Relaxed structures from a DFT study of anatase TiO2 with 2 Lu for Ti and 1 O vacancy in 12 formula units; lowest arrangement found, stress-free

They can include metastable forms, forms that only their symmetry keeps from distorting, and reference structures, such as a clean host or a free molecule. Many lattices were held, and may come from another functional. Learned potentials proposed many of the starting structures, and made any amorphous part.

A crystal, started in the anatase structure (Lu2Ti10O23), loosely relaxed in PBEsol with the lattice free:
{"group": "P-1", "cell": {"a": 7.417, "b": 7.74, "c": 8.261, "alpha": 83.05, "beta": 65.85, "gamma": 69.3}, "sites": [["Lu", "2i", 0.2746, 0.6989, 0.0227], ["O", "1h", 0.5, 0.5, 0.5], ["O", "2i", 0.0639, 0.1886, 0.916], ["O", "2i", 0.0896, 0.8755, 0.2638], ["O", "2i", 0.1087, 0.5107, 0.575], ["O", "2i", 0.1585, 0.2122, 0.1996], ["O", "2i", 0.2031, 0.8522, 0.5164], ["O", "2i", 0.2267, 0.4994, 0.8699], ["O", "2i", 0.2748, 0.1517, 0.4558], ["O", "2i", 0.288, 0.8138, 0.7724], ["O", "2i", 0.3613, 0.4568, 0.1723], ["O", "2i", 0.421, 0.1234, 0.7155], ["O", "2i", 0.4538, 0.8417, 0.0682], ["Ti", "2i", 0.1849, 0.3716, 0.3544], ["Ti", "2i", 0.1986, 0.0487, 0.693], ["Ti", "2i", 0.2462, 0.6406, 0.6473], ["Ti", "2i", 0.27, 0.2586, 0.9337], ["Ti", "2i", 0.2826, 0.9657, 0.2933]]}

A crystal, started in the anatase structure (2 Lu, 23 O and 10 Ti atoms), relaxed in PBEsol with the lattice free:
35
Lattice="7.5547 -0.0205 -0.0151 1.8636 5.8421 4.9988 1.8946 -5.7934 4.9287" pbc="T T T"
O 7.484 -0.027 2.04
O 3.834 0.053 2.019
Ti 3.777 -1.918 2.358
Ti 3.766 1.987 2.407
Ti 7.527 1.713 2.544
Ti 7.497 -1.928 2.571
O 5.657 -1.98 2.839
O 1.887 1.888 2.848
O 5.69 2.091 2.823
O 1.901 -1.811 2.891
O 3.796 -1.799 4.407
O 3.883 2.004 4.379
O 7.55 -1.796 4.457
O 7.473 1.94 4.464
O 7.645 -5.525 4.716
Ti 1.946 -1.775 4.842
Ti 5.629 -1.754 4.94
Ti 5.651 2.103 4.925
Ti 5.653 -5.637 5.047
Lu 1.927 1.813 5.047
Ti 1.893 5.586 5.065
O 5.643 -3.821 5.288
O 5.653 0.063 5.255
O 5.69 3.976 5.4
O 9.429 3.857 5.547
O 9.488 -3.295 5.794
O 9.465 -0.257 5.857
O 5.629 -1.977 6.827
O 5.544 2.097 6.906
O 9.531 2 7.271
Lu 5.644 0.046 7.463
Ti 9.444 0.286 7.779
O 3.628 -0.358 8.079
O 7.67 -0.114 8.085
O 5.585 0.185 9.683

A crystal, started in the anatase structure (2 Lu, 23 O and 10 Ti atoms), relaxed in r2SCAN+rVV10 with the lattice free:
35
Lattice="7.5662 -0.0216 -0.0162 1.8648 5.798 4.9851 1.8977 -5.7742 4.9432" pbc="T T T"
O 3.846 0.06 2.031
O 7.484 -0.021 2.071
Ti 3.788 -1.899 2.371
Ti 3.777 1.992 2.404
Ti 7.545 1.721 2.534
Ti 7.508 -1.924 2.573
O 5.666 -1.978 2.842
O 1.881 1.926 2.834
O 5.713 2.143 2.817
O 1.899 -1.787 2.899
O 3.8 -1.826 4.416
O 3.888 1.957 4.369
O 7.559 -1.82 4.466
O 7.486 1.887 4.469
O 7.646 -5.518 4.732
Ti 1.943 -1.823 4.84
Ti 5.636 -1.777 4.943
Ti 5.661 2.061 4.911
Lu 1.932 1.789 5.042
Ti 5.665 -5.637 5.057
Ti 9.461 5.565 5.054
O 5.656 0.052 5.25
O 5.658 -3.808 5.303
O 5.702 3.947 5.391
O 9.443 3.842 5.541
O 9.497 -3.401 5.72
O 9.482 -0.306 5.863
O 5.632 -1.968 6.837
O 5.532 2.079 6.9
O 9.554 1.963 7.26
Lu 5.647 0.044 7.469
Ti 9.458 0.251 7.773
O 3.634 -0.363 8.095
O 7.677 -0.128 8.08
O 5.599 0.162 9.696

A crystal, started in the anatase structure (2 Lu, 23 O and 10 Ti atoms), relaxed in LDA with the lattice free:
35
Lattice="7.5064 -0.0218 -0.0197 1.8473 5.727 4.937 1.8807 -5.7104 4.9032" pbc="T T T"
O 3.805 0.059 2.015
O 7.422 -0.021 2.07
Ti 3.756 -1.866 2.357
Ti 3.747 1.971 2.379
Ti 7.446 -1.901 2.54
Ti 7.484 1.71 2.508
O 5.615 -1.953 2.822
O 1.858 1.927 2.805
O 5.666 2.136 2.785
O 1.879 -1.771 2.878
O 3.855 1.903 4.32
O 3.765 -1.81 4.381
O 7.499 -1.813 4.432
O 7.426 1.865 4.425
O 7.576 -5.461 4.692
Ti 1.92 -1.83 4.791
Ti 5.596 -1.777 4.898
Ti 5.615 2.02 4.867
Ti 5.624 -5.59 5.006
Lu 1.914 1.768 4.998
Ti 9.388 5.544 5.014
O 5.624 0.054 5.206
O 5.624 -3.758 5.256
O 5.653 3.901 5.335
O 9.38 3.81 5.489
O 9.418 -3.435 5.623
O 9.405 -0.322 5.813
O 5.57 -1.943 6.782
O 5.476 2.058 6.832
O 9.461 1.934 7.183
Lu 5.6 0.046 7.405
Ti 9.38 0.232 7.695
O 3.61 -0.346 8.036
O 7.611 -0.154 8.005
O 5.561 0.172 9.607
